Relaxed structures from a DFT study of these cases:
- MoCl5 adsorbed on a full inhibitor layer of aniline (bound by aniline → C6H6N* + ½ H2; 4.3 per nm²) on bare NiAl(110)
- the reaction [C6H6N]* + MoCl5 → Cl* + [C6H6N]MoCl4 at a full inhibitor layer of aniline (bound by aniline → C6H6N* + ½ H2; 4.3 per nm²) on bare NiAl(110)
- the reaction MoCl5 → MoCl4* + Cl* at a full inhibitor layer of aniline (bound by aniline → C6H6N* + ½ H2; 4.3 per nm²) on bare NiAl(110)
- MoCl5 adsorbed on a full inhibitor layer of aniline (bound by aniline → C6H6N* + ½ H2; 4.3 per nm²), less one molecule per cell, on bare NiAl(110)

They can include metastable forms and reference structures, such as a clean host or a free molecule. Learned potentials proposed many of the starting structures, and made any amorphous part.

A slab (Al32C24Cl5H24MoN4Ni32, net moment 1.5 μB), relaxed in r2SCAN+rVV10 with the first 32 atoms held:
122
Lattice="11.4299 0 0 -5.7149 8.0822 0 0 0 30" pbc="T T F"
Al 1.429 0 6
Al 4.286 0 6
Al 7.144 0 6
Al 10.001 0 6
Ni 0 2.021 6
Ni 2.857 2.021 6
Ni 5.715 2.021 6
Ni 8.572 2.021 6
Al -1.429 4.041 6
Al 1.429 4.041 6
Al 4.286 4.041 6
Al 7.144 4.041 6
Ni -2.857 6.062 6
Ni 0 6.062 6
Ni 2.857 6.062 6
Ni 5.715 6.062 6
Ni 0 0 8.021
Ni 2.857 0 8.021
Ni 5.715 0 8.021
Ni 8.572 0 8.021
Al -1.429 2.021 8.021
Al 1.429 2.021 8.021
Al 4.286 2.021 8.021
Al 7.144 2.021 8.021
Ni -2.857 4.041 8.021
Ni 0 4.041 8.021
Ni 2.858 4.041 8.021
Ni 5.715 4.041 8.021
Al -4.286 6.062 8.021
Al -1.429 6.062 8.021
Al 1.429 6.062 8.021
Al 4.286 6.062 8.021
Al 7.126 0.004 9.994
Ni 2.899 2.004 10.038
Ni 5.676 2.045 10.001
Al -1.457 4.029 10.045
Al 1.461 4.005 10.019
Al 7.197 4.023 10.021
Al 4.262 4.05 10.029
Al 4.291 8.046 10.047
Al -4.307 8.07 10.031
Al -1.401 8.058 9.955
Ni -0.053 1.995 10.074
Ni 8.593 1.999 10.073
Ni 0.03 6.039 10.051
Ni 2.776 6.032 10.083
Ni 5.751 6.046 10.06
Ni -2.868 6.063 10.054
Ni 2.975 0.04 11.812
Ni 0.047 4.06 11.835
Ni 5.781 4.077 11.836
Ni -0.027 8.066 11.888
Ni 2.776 8.053 11.885
Ni 0.014 0.002 12.042
Al 1.416 2.001 12.014
Al 7.063 1.992 12.039
Ni 2.894 4.051 12.036
Al 4.249 6.077 12.028
Ni 8.578 3.996 12.085
Al -1.435 6.064 12.071
Al 9.983 1.923 12.24
Al -4.219 6.018 12.217
Al 4.316 1.983 12.25
Al 1.382 6.084 12.492
N -4.855 7.153 13.627
N 3.682 3.153 13.681
N -1.997 2.971 13.759
H -1.301 3.674 14.002
H 4.463 3.705 14.04
H -4.181 7.809 14.021
H 1.017 3.013 14.1
H 7.719 0.869 14.273
N 1.403 5.797 14.332
H -0.876 7.214 14.387
H 2.25 5.323 14.632
C 5.831 6.558 14.707
H 4.291 8.045 14.711
C 2.999 2.611 14.816
C 1.609 2.51 14.866
C 8.793 2.614 14.982
H 7.27 4.982 14.988
C 7.927 1.525 15.115
C 4.653 7.133 15.171
C 6.326 5.403 15.32
C -0.663 6.662 15.298
C 0.532 5.923 15.395
C 3.745 2.178 15.916
H 4.827 2.221 15.873
H -0.111 1.913 16.017
C 0.971 1.968 15.983
H -1.665 4.213 16.032
C -2.339 3.369 16.121
C 3.965 6.551 16.231
H -2.445 7.333 16.273
H 6.719 0.352 16.44
C 7.379 1.209 16.358
C 5.633 4.825 16.373
C -1.524 6.773 16.382
C 0.825 5.322 16.637
H 3.062 7.019 16.602
H 1.73 4.733 16.736
C 4.443 5.389 16.82
H 6.042 3.952 16.866
C 3.105 1.702 17.049
C 1.716 1.584 17.087
C 8.56 3.038 17.358
C 7.698 1.954 17.486
C -1.204 6.201 17.608
H 3.916 4.937 17.651
C -0.019 5.476 17.724
H 3.697 1.4 17.906
H 1.217 1.214 17.974
H 8.826 3.629 18.226
H 7.296 1.686 18.455
H -1.869 6.31 18.455
H 0.248 5.014 18.668
Cl -4.631 6.72 19.008
Cl 2.733 6.867 19.504
Cl 10.615 1.142 19.74
Mo 4.887 6.921 20.229
Cl 4.832 4.58 20.368
Cl 5.168 7.214 22.405

A slab (Al32C24Cl5H24MoN4Ni32, net moment 1.6 μB), relaxed in r2SCAN+rVV10 with the first 32 atoms held:
122
Lattice="11.4299 0 0 -5.7149 8.0822 0 0 0 30" pbc="T T F"
Al 1.429 0 6
Al 4.286 0 6
Al 7.144 0 6
Al 10.001 0 6
Ni 0 2.021 6
Ni 2.857 2.021 6
Ni 5.715 2.021 6
Ni 8.572 2.021 6
Al -1.429 4.041 6
Al 1.429 4.041 6
Al 4.286 4.041 6
Al 7.144 4.041 6
Ni -2.857 6.062 6
Ni 0 6.062 6
Ni 2.857 6.062 6
Ni 5.715 6.062 6
Ni 0 0 8.021
Ni 2.857 0 8.021
Ni 5.715 0 8.021
Ni 8.572 0 8.021
Al -1.429 2.021 8.021
Al 1.429 2.021 8.021
Al 4.286 2.021 8.021
Al 7.144 2.021 8.021
Ni -2.857 4.041 8.021
Ni 0 4.041 8.021
Ni 2.858 4.041 8.021
Ni 5.715 4.041 8.021
Al -4.286 6.062 8.021
Al -1.429 6.062 8.021
Al 1.429 6.062 8.021
Al 4.286 6.062 8.021
Al -1.406 8.06 9.946
Al 7.138 0.006 9.985
Ni 2.898 2.007 10.029
Ni 5.684 2.033 9.998
Al 4.273 4.042 10.014
Al 7.194 4.021 10.026
Ni -2.894 6.058 10.03
Al -4.319 8.077 10.019
Al 4.295 8.054 10.041
Ni -0.065 2.017 10.11
Ni 8.595 2.007 10.081
Al -1.428 4.034 10.101
Al 1.438 4.016 10.057
Ni 0.039 6.045 10.056
Ni 2.804 6.026 10.062
Ni 5.738 6.049 10.062
Ni 2.958 0.032 11.794
Ni 5.766 4.067 11.843
Ni -0.025 8.068 11.869
Ni 2.791 8.078 11.883
Ni 0.001 0.014 12.027
Al 1.428 1.983 11.99
Al 7.058 1.995 12.042
Ni 2.963 3.975 12.009
Ni 0.096 4.092 12.019
Al -1.475 6.075 11.999
Al 4.237 6.061 12.048
Ni 8.545 3.998 12.105
Al -4.244 6.02 12.213
Al 4.331 1.952 12.261
Al 9.985 1.958 12.264
Al 1.416 6.142 12.287
N -4.906 7.156 13.619
N 3.659 3.057 13.727
N -2.042 2.944 13.808
N 0.851 5.068 13.79
H 1.634 4.469 14.044
H 1.011 2.453 14.119
H 4.404 3.649 14.093
H -1.368 3.65 14.097
H -4.221 7.775 14.052
H 7.729 0.784 14.164
H -1.266 6.785 14.198
H 4.054 7.83 14.389
C 5.738 6.537 14.65
C 1.691 2.093 14.894
C 3.046 2.419 14.851
C 4.435 6.959 14.908
C 7.865 1.415 15.039
C 8.704 2.531 14.989
C 0.218 5.432 15.015
C -0.88 6.292 15.087
H 7.311 5.187 15.227
C 6.286 5.497 15.401
H 4.893 2.326 15.942
C 3.667 6.318 15.874
H 0.062 1.267 16.032
C 1.124 1.487 16.017
C 3.831 2.116 15.969
H 2.669 6.675 16.091
H 6.593 0.171 16.233
C 7.238 1.043 16.226
C 8.905 3.252 16.172
H -1.876 4.116 16.161
H 1.582 4.264 16.198
C 0.724 4.923 16.22
C -1.471 6.599 16.307
H -2.343 7.24 16.326
C 5.525 4.878 16.381
C 4.205 5.268 16.602
H 5.97 4.097 16.983
C 1.904 1.238 17.136
C 3.259 1.564 17.104
C 7.446 1.767 17.393
C 8.289 2.875 17.357
H 3.615 4.776 17.366
C 0.161 5.266 17.441
C -0.952 6.1 17.495
H 1.464 0.79 18.017
H 3.882 1.364 17.969
H 6.979 1.462 18.321
H 8.46 3.46 18.253
H 0.595 4.872 18.352
H -1.417 6.345 18.441
Cl 4.651 8.034 18.612
Cl -4.116 6.339 19.298
Cl 5.158 3.971 19.648
Mo 5.041 6.233 19.961
Cl 2.716 6.006 20.155
Cl 5.406 6.814 22.061

A slab (Al32C24H24N4Ni32), relaxed in r2SCAN+rVV10 with the first 32 atoms held:
116
Lattice="11.4299 0 0 -5.7149 8.0822 0 0 0 27.5" pbc="T T F"
Al 1.429 0 6
Al 4.286 0 6
Al 7.144 0 6
Al 10.001 0 6
Ni 0 2.021 6
Ni 2.857 2.021 6
Ni 5.715 2.021 6
Ni 8.572 2.021 6
Al -1.429 4.041 6
Al 1.429 4.041 6
Al 4.286 4.041 6
Al 7.144 4.041 6
Ni -2.857 6.062 6
Ni 0 6.062 6
Ni 2.857 6.062 6
Ni 5.715 6.062 6
Ni 0 0 8.021
Ni 2.857 0 8.021
Ni 5.715 0 8.021
Ni 8.572 0 8.021
Al -1.429 2.021 8.021
Al 1.429 2.021 8.021
Al 4.286 2.021 8.021
Al 7.144 2.021 8.021
Ni -2.857 4.041 8.021
Ni 0 4.041 8.021
Ni 2.858 4.041 8.021
Ni 5.715 4.041 8.021
Al -4.286 6.062 8.021
Al -1.429 6.062 8.021
Al 1.429 6.062 8.021
Al 4.286 6.062 8.021
Al -1.406 8.059 9.949
Al 7.141 0.006 9.993
Ni 2.896 2.006 10.021
Ni 5.684 2.031 10
Al 4.271 4.04 10.012
Al 7.198 4.018 10.029
Ni 2.805 6.03 10.047
Ni -2.9 6.063 10.026
Al -4.326 8.074 10.028
Al 4.3 8.051 10.049
Ni -0.07 2.016 10.101
Ni 8.604 2.005 10.084
Al -1.427 4.034 10.104
Al 1.438 4.016 10.055
Ni 0.041 6.044 10.058
Ni 5.744 6.045 10.05
Ni 2.954 0.027 11.799
Ni 5.765 4.055 11.841
Ni -0.027 8.064 11.879
Ni 2.803 8.074 11.896
Al 1.425 1.981 11.966
Al 7.061 1.987 12.032
Ni 2.958 3.967 12.007
Ni 0.102 4.092 12.02
Al -1.481 6.072 11.983
Al 4.242 6.056 12.018
Ni 8.548 3.99 12.108
Ni 5.713 8.08 12.069
Al 7.167 5.999 12.229
Al 4.316 1.947 12.261
Al 9.985 1.946 12.277
Al 1.428 6.139 12.278
N -4.863 7.147 13.664
N -1.981 2.953 13.838
N 3.693 3.086 13.75
N 0.875 5.079 13.811
H 4.476 3.676 14.029
H 1.648 4.46 14.045
H -4.116 7.762 13.992
H -1.28 3.65 14.077
H 7.638 0.942 14.235
H 1.116 2.275 14.243
H -1.256 6.755 14.221
H 4.158 7.858 14.601
C 5.893 6.624 14.82
C 3.15 2.531 14.94
C 8.827 2.557 15.046
C 0.32 5.518 15.039
C 7.894 1.516 15.121
C 1.825 2.101 15.052
C -0.799 6.354 15.12
C 4.637 7.09 15.198
H 7.506 5.286 15.31
C 6.528 5.656 15.603
H 5.012 2.719 15.993
C 3.976 2.409 16.065
C 1.335 1.567 16.241
C -2.251 3.203 16.24
H -1.52 4.003 16.215
H 1.797 4.486 16.221
C 0.912 5.112 16.246
H 6.603 0.337 16.35
C 7.323 1.15 16.333
H 0.295 1.266 16.298
C 4.02 6.599 16.345
C -1.332 6.733 16.343
H -2.206 7.374 16.36
H 3.047 6.981 16.629
C 5.914 5.176 16.752
C 4.655 5.64 17.123
C 3.482 1.9 17.255
H 6.42 4.422 17.345
C 2.16 1.47 17.353
C 7.68 1.798 17.51
C 8.62 2.823 17.451
C 0.385 5.505 17.469
C -0.75 6.308 17.531
H 4.17 5.251 18.012
H 4.147 1.822 18.109
H 1.776 1.071 18.285
H 8.926 3.341 18.353
H 0.868 5.168 18.38
H 7.245 1.498 18.456
H -1.169 6.603 18.486

A slab (Al32C24Cl5H24MoN4Ni32, net moment 1.2 μB), relaxed in r2SCAN+rVV10 with the first 32 atoms held:
122
Lattice="11.4299 0 0 -5.7149 8.0822 0 0 0 30" pbc="T T F"
Al 1.429 0 6
Al 4.286 0 6
Al 7.144 0 6
Al 10.001 0 6
Ni 0 2.021 6
Ni 2.857 2.021 6
Ni 5.715 2.021 6
Ni 8.572 2.021 6
Al -1.429 4.041 6
Al 1.429 4.041 6
Al 4.286 4.041 6
Al 7.144 4.041 6
Ni -2.857 6.062 6
Ni 0 6.062 6
Ni 2.857 6.062 6
Ni 5.715 6.062 6
Ni 0 0 8.021
Ni 2.857 0 8.021
Ni 5.715 0 8.021
Ni 8.572 0 8.021
Al -1.429 2.021 8.021
Al 1.429 2.021 8.021
Al 4.286 2.021 8.021
Al 7.144 2.021 8.021
Ni -2.857 4.041 8.021
Ni 0 4.041 8.021
Ni 2.858 4.041 8.021
Ni 5.715 4.041 8.021
Al -4.286 6.062 8.021
Al -1.429 6.062 8.021
Al 1.429 6.062 8.021
Al 4.286 6.062 8.021
Al 7.176 4.019 9.93
Al 4.271 8.056 9.946
Al 1.466 0.002 10.018
Ni -0.042 2.035 9.97
Ni 5.698 2.003 10.029
Ni 8.601 2.013 10.041
Al 1.447 4.045 10.041
Al 4.273 4.045 10.012
Al -1.435 4.053 10.04
Al -1.471 8.058 10.03
Al 1.426 8.053 10.008
Ni 2.895 2.02 10.066
Ni 2.844 6.04 10.127
Ni 0.009 6.063 10.126
Ni 5.734 6.059 10.102
Ni -2.886 6.054 10.151
Ni 5.816 4.019 11.744
Ni -0.067 0.14 11.756
Ni 8.653 0.004 11.863
Al 1.378 2.047 11.941
Ni -0.006 4.016 11.906
Ni 8.526 4.026 11.903
Ni -0.064 8.077 11.887
Al 7.145 1.848 12.005
Ni 2.92 4.094 12.009
Ni 2.857 0.006 12.08
Al 4.243 2.017 12.215
Al -1.445 6.027 12.199
Al 4.371 6.075 12.205
Al 7.065 6.146 12.222
Al 1.451 6.116 12.305
Al 9.987 2.003 12.558
N 3.77 3.294 13.682
Cl 6.993 3.432 13.653
N 5.78 6.385 13.74
H 5.656 7.412 13.742
H 4.663 3.745 13.859
H 5.528 0.086 14.069
H 1.114 3.465 14.199
N 1.652 6.26 14.205
Cl 2.673 0.113 14.379
H -0.071 1.533 14.441
N -1.078 1.678 14.386
Cl -1.443 5.251 14.454
H 2.317 5.564 14.537
C 3.117 3.321 14.954
C 1.734 3.393 15.088
C 0.064 7.856 15.09
H 7.784 1.963 15.235
C 5.75 6.089 15.163
C 1.126 6.902 15.239
H 7.635 5.048 15.314
H 3.918 7.163 15.398
C 9.863 1.658 15.684
C 6.766 5.412 15.841
C 4.691 6.597 15.906
C 8.52 1.881 16.016
H 4.973 3.47 16.03
H 4.821 1.501 16.062
C 3.893 3.407 16.113
C 5.333 0.561 16.193
Mo -1.717 6.992 16.193
C 1.148 3.517 16.337
H 0.082 3.666 16.408
H 0.339 1.106 16.525
C 1.568 6.594 16.561
C -0.683 1.391 16.748
H 2.34 5.853 16.682
C 6.677 5.192 17.211
C 8.123 1.983 17.34
C 4.65 6.446 17.286
C 3.3 3.449 17.368
C 5.595 -0.001 17.475
C 1.92 3.499 17.49
Cl 2.53 0.074 17.584
H 7.085 2.2 17.559
C 0.937 7.14 17.632
H 7.476 4.656 17.701
Cl -1.499 5.215 17.735
H 3.848 6.909 17.843
C 5.63 5.724 17.943
C 10.344 1.483 18.066
H 3.932 3.478 18.247
H 5.166 0.463 18.353
C 9.028 1.809 18.38
H 1.445 3.572 18.461
H 1.201 6.818 18.633
H -0.362 1.283 18.848
H 5.594 5.598 19.019
H 8.712 1.909 19.411

A slab (Al32C24Cl5H24MoN4Ni32, net moment 2 μB), relaxed in r2SCAN+rVV10 with the first 32 atoms held:
122
Lattice="11.4299 0 0 -5.7149 8.0822 0 0 0 30" pbc="T T F"
Al 1.429 0 6
Al 4.286 0 6
Al 7.144 0 6
Al 10.001 0 6
Ni 0 2.021 6
Ni 2.857 2.021 6
Ni 5.715 2.021 6
Ni 8.572 2.021 6
Al -1.429 4.041 6
Al 1.429 4.041 6
Al 4.286 4.041 6
Al 7.144 4.041 6
Ni -2.857 6.062 6
Ni 0 6.062 6
Ni 2.857 6.062 6
Ni 5.715 6.062 6
Ni 0 0 8.021
Ni 2.857 0 8.021
Ni 5.715 0 8.021
Ni 8.572 0 8.021
Al -1.429 2.021 8.021
Al 1.429 2.021 8.021
Al 4.286 2.021 8.021
Al 7.144 2.021 8.021
Ni -2.857 4.041 8.021
Ni 0 4.041 8.021
Ni 2.858 4.041 8.021
Ni 5.715 4.041 8.021
Al -4.286 6.062 8.021
Al -1.429 6.062 8.021
Al 1.429 6.062 8.021
Al 4.286 6.062 8.021
Al 7.137 0.018 9.999
Ni -0.076 2.003 10.025
Ni 5.689 2.059 10.04
Al -1.439 4.04 10.002
Al 1.451 4.021 9.973
Al 7.173 4.027 10.041
Ni -2.843 6.05 10.04
Ni 0.05 6.062 10.031
Al 4.271 8.049 10.038
Al -4.289 8.069 9.987
Al -1.416 8.076 10.001
Ni 2.905 2.002 10.057
Ni 8.596 2.016 10.076
Al 4.274 4.057 10.088
Ni 2.797 6.037 10.115
Ni 5.711 6.06 10.125
Ni 0.052 4.101 11.81
Ni -0.003 0.016 11.933
Ni 2.883 0.044 11.884
Al 1.37 2.053 11.915
Ni 0.016 8.079 11.903
Ni 2.792 8.066 11.921
Ni -2.748 4.05 12.026
Ni 2.742 4.044 11.994
Ni 5.814 4.033 11.958
Al -1.385 6.104 12.024
Al 7.095 1.984 12.081
Al -4.196 5.994 12.073
Al 9.984 1.929 12.238
Al 4.261 1.982 12.243
Al 4.233 6.093 12.158
Al 1.399 6.108 12.578
N 3.409 3.015 13.673
N -1.916 3.101 13.687
Cl -4.115 7.578 13.755
H 4.169 3.64 13.941
H -1.192 3.757 13.975
Cl 5.379 5.206 14.02
H 0.82 2.237 14.219
N 1.27 5.775 14.414
H -0.534 7.752 14.39
H 8.558 0.742 14.61
H 1.914 5.06 14.739
C 8.654 2.89 14.809
C 2.813 2.676 14.921
C 1.495 2.254 15.073
C 8.217 1.612 15.165
C -0.618 7.077 15.236
H -2.828 4.979 15.299
C 0.321 6.034 15.375
C 8.263 3.987 15.58
H 4.62 3.159 15.988
H 3.412 0.022 16.057
C 3.597 2.811 16.077
C -1.601 7.29 16.194
C 7.382 1.447 16.267
C 0.992 1.885 16.315
H -0.033 1.54 16.395
H 7.049 0.45 16.523
C 0.248 5.253 16.55
C 7.452 3.811 16.689
H 0.975 4.463 16.699
Cl 3.801 6.487 16.77
C 7.002 2.539 17.035
C 3.082 2.491 17.324
H 7.162 4.673 17.279
C -1.684 6.486 17.326
C 1.785 2 17.451
C -0.743 5.47 17.496
H 6.37 2.403 17.905
H -2.46 6.651 18.064
H 3.707 2.626 18.2
H 1.013 6.848 18.217
H 1.385 1.734 18.421
H -0.784 4.831 18.373
H 5.033 0.44 18.754
Mo 3.488 7.059 18.938
Cl 10.09 1.067 18.992
N 1.588 7.154 19.006
C 5.466 0.485 19.747
C 0.926 7.855 20.016
Cl 4.378 5.353 20.167
H 3.973 1.797 20.538
C 4.882 1.244 20.748
C 1.485 7.899 21.297
H 2.356 7.289 21.526
C 5.458 1.315 22.014
C 6.618 0.599 22.283
H 4.998 1.918 22.786
H 7.061 0.631 23.271

A slab (Al32C18ClH18N3Ni32), relaxed in r2SCAN+rVV10 with the first 32 atoms held:
104
Lattice="11.4299 0 0 -5.7149 8.0822 0 0 0 30" pbc="T T F"
Al 1.429 0 6
Al 4.286 0 6
Al 7.144 0 6
Al 10.001 0 6
Ni 0 2.021 6
Ni 2.857 2.021 6
Ni 5.715 2.021 6
Ni 8.572 2.021 6
Al -1.429 4.041 6
Al 1.429 4.041 6
Al 4.286 4.041 6
Al 7.144 4.041 6
Ni -2.857 6.062 6
Ni 0 6.062 6
Ni 2.857 6.062 6
Ni 5.715 6.062 6
Ni 0 0 8.021
Ni 2.857 0 8.021
Ni 5.715 0 8.021
Ni 8.572 0 8.021
Al -1.429 2.021 8.021
Al 1.429 2.021 8.021
Al 4.286 2.021 8.021
Al 7.144 2.021 8.021
Ni -2.857 4.041 8.021
Ni 0 4.041 8.021
Ni 2.858 4.041 8.021
Ni 5.715 4.041 8.021
Al -4.286 6.062 8.021
Al -1.429 6.062 8.021
Al 1.429 6.062 8.021
Al 4.286 6.062 8.021
Al 7.137 0.002 10.017
Ni -0.053 2.005 10.033
Ni 5.678 2.029 10.013
Al -1.445 4.033 10.032
Al 1.475 4.019 10.004
Al 4.263 4.037 10.025
Al 7.186 4.001 10.017
Ni 5.736 6.048 10.035
Al -1.44 8.049 10.027
Al 4.289 8.046 10.038
Al -4.294 8.064 10.009
Ni 2.899 1.984 10.063
Ni 8.602 2.004 10.075
Ni -2.89 6.04 10.069
Ni 0.046 6.049 10.052
Ni 2.806 6.037 10.087
Ni 5.767 4.019 11.841
Ni 0.08 4.082 11.826
Al 1.392 2.047 11.948
Ni -0.006 8.047 11.916
Ni -2.877 8.081 11.944
Ni 2.83 8.057 11.908
Ni 2.893 4.026 12.027
Al -1.421 6.058 12.03
Ni 5.715 8.078 11.974
Al 7.079 1.967 12.072
Ni -2.819 3.997 12.06
Al 7.148 5.916 12.147
Al 4.284 6.061 12.052
Al 10.001 1.93 12.248
Al 4.28 1.94 12.253
Al 1.437 6.076 12.496
N -1.895 3.065 13.721
N 3.722 3.158 13.701
H 4.554 3.71 13.908
Cl -4.275 7.43 13.873
H -1.182 3.754 13.954
H -0.558 7.647 14.246
H 1.136 2.451 14.254
N 1.385 5.819 14.345
H 8.472 0.72 14.551
H 2.068 5.14 14.667
C 8.778 2.826 14.904
C 3.142 2.83 14.958
C 1.815 2.427 15.104
C 8.276 1.559 15.213
C -0.507 7.098 15.182
C 0.509 6.14 15.359
H -2.474 4.869 15.558
C 8.565 3.883 15.795
H 3.552 0.066 16.03
H 4.979 3.22 16.013
C 3.941 2.913 16.106
C -1.396 7.402 16.202
C 1.308 2.062 16.346
C 7.569 1.358 16.396
H 0.271 1.754 16.424
H 7.191 0.369 16.628
C 0.608 5.524 16.624
H 1.391 4.793 16.794
C 7.871 3.671 16.976
C 7.366 2.409 17.281
C 3.427 2.573 17.348
C -1.293 6.779 17.442
C 2.113 2.132 17.476
C -0.276 5.846 17.64
H 7.728 4.501 17.659
H 6.83 2.241 18.207
H 4.07 2.634 18.218
H -1.983 7.026 18.239
H 1.714 1.865 18.447
H -0.174 5.353 18.601

A slab (Al32C18Cl5H18MoN3Ni32, net moment 2.5 μB), relaxed in r2SCAN+rVV10 with the first 32 atoms held:
109
Lattice="11.4299 0 0 -5.7149 8.0822 0 0 0 30" pbc="T T F"
Al 1.429 0 6
Al 4.286 0 6
Al 7.144 0 6
Al 10.001 0 6
Ni 0 2.021 6
Ni 2.857 2.021 6
Ni 5.715 2.021 6
Ni 8.572 2.021 6
Al -1.429 4.041 6
Al 1.429 4.041 6
Al 4.286 4.041 6
Al 7.144 4.041 6
Ni -2.857 6.062 6
Ni 0 6.062 6
Ni 2.857 6.062 6
Ni 5.715 6.062 6
Ni 0 0 8.021
Ni 2.857 0 8.021
Ni 5.715 0 8.021
Ni 8.572 0 8.021
Al -1.429 2.021 8.021
Al 1.429 2.021 8.021
Al 4.286 2.021 8.021
Al 7.144 2.021 8.021
Ni -2.857 4.041 8.021
Ni 0 4.041 8.021
Ni 2.858 4.041 8.021
Ni 5.715 4.041 8.021
Al -4.286 6.062 8.021
Al -1.429 6.062 8.021
Al 1.429 6.062 8.021
Al 4.286 6.062 8.021
Al 7.164 4.032 9.934
Ni 5.701 2.031 10.042
Ni 8.621 1.988 10.016
Al -1.432 4.024 9.994
Al 1.418 4.017 10.026
Al 4.253 4.023 10.042
Ni 5.716 6.04 9.973
Ni -2.802 6.074 10.005
Al 4.3 8.049 10.012
Al -1.384 8.08 10.023
Al 1.374 8.076 9.989
Al 1.418 -0.001 10.059
Ni 2.834 2.019 10.1
Ni 0.002 6.04 10.131
Ni 2.812 6.049 10.119
Ni -0.031 1.982 10.166
Ni 5.846 4.038 11.83
Ni 8.522 4.023 11.835
Ni 2.753 8.075 11.788
Ni -0.079 3.987 11.884
Ni -2.728 8.059 11.907
Al 7.166 2.02 11.987
Ni 2.764 3.964 11.992
Al 4.378 5.964 12.01
Al -4.25 6.064 11.969
Ni 5.645 8.061 11.982
Al 4.308 2.039 12.096
Ni 0.034 7.999 12.102
Al -1.5 5.981 12.249
Al 1.43 1.918 12.265
Al 1.422 5.97 12.257
Al 9.892 2.075 12.425
N 4.599 7.093 13.544
N 2.348 5.047 13.702
H 3.827 7.76 13.652
H 3.218 5.512 13.948
N 9.92 1.921 14.283
Cl 4.721 2.615 14.29
Cl 0.606 7.823 14.326
Mo 3.975 0.278 14.357
H -0.168 4.554 14.359
H 6.867 5.919 14.437
Cl 1.664 1.3 14.507
H 7.45 3.01 14.473
Cl -2.125 5.96 14.537
H -0.611 1.539 14.568
C 4.965 6.794 14.895
C 1.87 4.581 14.965
C 0.511 4.456 15.196
C 6.171 6.188 15.219
C 9.188 2.174 15.429
C 7.888 2.694 15.414
H 3.114 7.555 15.686
H 3.82 4.47 15.87
C 4.075 7.111 15.921
C 2.755 4.38 16.026
H 6.142 3.18 16.548
C 0.026 4.274 16.481
C 6.517 5.961 16.541
C 7.159 2.812 16.588
Cl 3.848 0.398 16.708
H -0.657 1.504 16.721
C 9.753 1.866 16.684
H -1.04 4.292 16.654
H 7.484 5.533 16.77
C 4.408 6.855 17.244
C 2.273 4.102 17.297
C 0.906 4.079 17.538
C 5.635 6.295 17.564
C 7.717 2.473 17.816
C 9.031 2.017 17.853
H 3.695 7.107 18.02
H 2.978 3.937 18.103
H 0.525 3.91 18.538
H 5.91 6.121 18.597
H 7.135 2.567 18.724
H 9.497 1.765 18.799

A slab (Al32C18Cl5H18MoN3Ni32, net moment 2.4 μB), relaxed in r2SCAN+rVV10 with the first 32 atoms held:
109
Lattice="11.4299 0 0 -5.7149 8.0822 0 0 0 30" pbc="T T F"
Al 1.429 0 6
Al 4.286 0 6
Al 7.144 0 6
Al 10.001 0 6
Ni 0 2.021 6
Ni 2.857 2.021 6
Ni 5.715 2.021 6
Ni 8.572 2.021 6
Al -1.429 4.041 6
Al 1.429 4.041 6
Al 4.286 4.041 6
Al 7.144 4.041 6
Ni -2.857 6.062 6
Ni 0 6.062 6
Ni 2.857 6.062 6
Ni 5.715 6.062 6
Ni 0 0 8.021
Ni 2.857 0 8.021
Ni 5.715 0 8.021
Ni 8.572 0 8.021
Al -1.429 2.021 8.021
Al 1.429 2.021 8.021
Al 4.286 2.021 8.021
Al 7.144 2.021 8.021
Ni -2.857 4.041 8.021
Ni 0 4.041 8.021
Ni 2.858 4.041 8.021
Ni 5.715 4.041 8.021
Al -4.286 6.062 8.021
Al -1.429 6.062 8.021
Al 1.429 6.062 8.021
Al 4.286 6.062 8.021
Ni 2.864 2.001 10.003
Ni 5.697 2.009 9.98
Ni 8.616 2.003 10.018
Al 7.165 4.034 10.016
Al -1.471 4.056 10.012
Al 1.468 4.051 9.983
Al 4.291 4.057 10.018
Ni -2.93 6.066 10.041
Al -4.345 8.077 10.005
Al -1.418 8.055 9.979
Al 1.421 8.073 10.014
Ni -0.027 2.039 10.071
Ni 0.056 6.064 10.062
Al 4.321 8.06 10.074
Ni 2.872 6.061 10.199
Ni 5.714 6.059 10.168
Ni 0.025 4.076 11.789
Ni -2.91 8.069 11.833
Ni 5.681 0.003 11.938
Ni 8.545 0.012 11.883
Al 7.125 2.016 11.933
Ni 2.888 4.012 11.911
Ni 5.754 4.017 11.89
Al 1.461 2.037 11.989
Al 4.312 2.032 12.025
Ni 8.547 4.009 12.026
Al -1.468 6.055 11.971
Ni 0.058 0.054 12.126
Al 9.989 2.016 12.159
Al -4.221 6.03 12.329
Al 4.322 6.004 12.34
Al 1.332 6.115 12.372
N -2.013 2.996 13.706
H 7.913 0.722 13.997
Cl 4.889 0.864 14.035
H -1.364 3.726 13.99
Cl 2.206 2.888 14.056
N 1.392 5.748 14.19
N 4.215 6.096 14.195
Mo 2.277 0.409 14.262
H 5.18 3.625 14.28
H 2.371 5.493 14.327
Cl -0.054 0.591 14.405
H 3.855 7.003 14.479
Cl -3.736 6.095 14.634
H -1.091 6.542 14.837
C 8.177 1.234 14.929
C 8.915 2.419 14.903
C 5.17 4.127 15.246
C 4.697 5.443 15.312
C 0.753 5.61 15.407
C -0.535 6.101 15.651
C 7.807 0.647 16.134
C 9.271 2.995 16.125
H -1.569 3.901 16.127
H 1.516 7.813 16.124
H 5.975 2.458 16.304
H 2.425 4.591 16.329
C 5.626 3.479 16.379
Cl 2.782 0.836 16.522
C 1.438 5.009 16.487
C 4.703 6.091 16.561
H 4.336 7.11 16.63
C -1.086 6.066 16.924
H -2.077 6.471 17.08
C 8.175 1.226 17.341
C 8.91 2.406 17.325
C 5.634 4.13 17.609
C 5.173 5.44 17.688
C 0.879 4.969 17.752
C -0.381 5.513 17.987
H 7.888 0.758 18.276
H 9.216 2.879 18.252
H 5.993 3.615 18.492
H 1.438 4.509 18.558
H 5.175 5.963 18.638
H -0.814 5.497 18.98
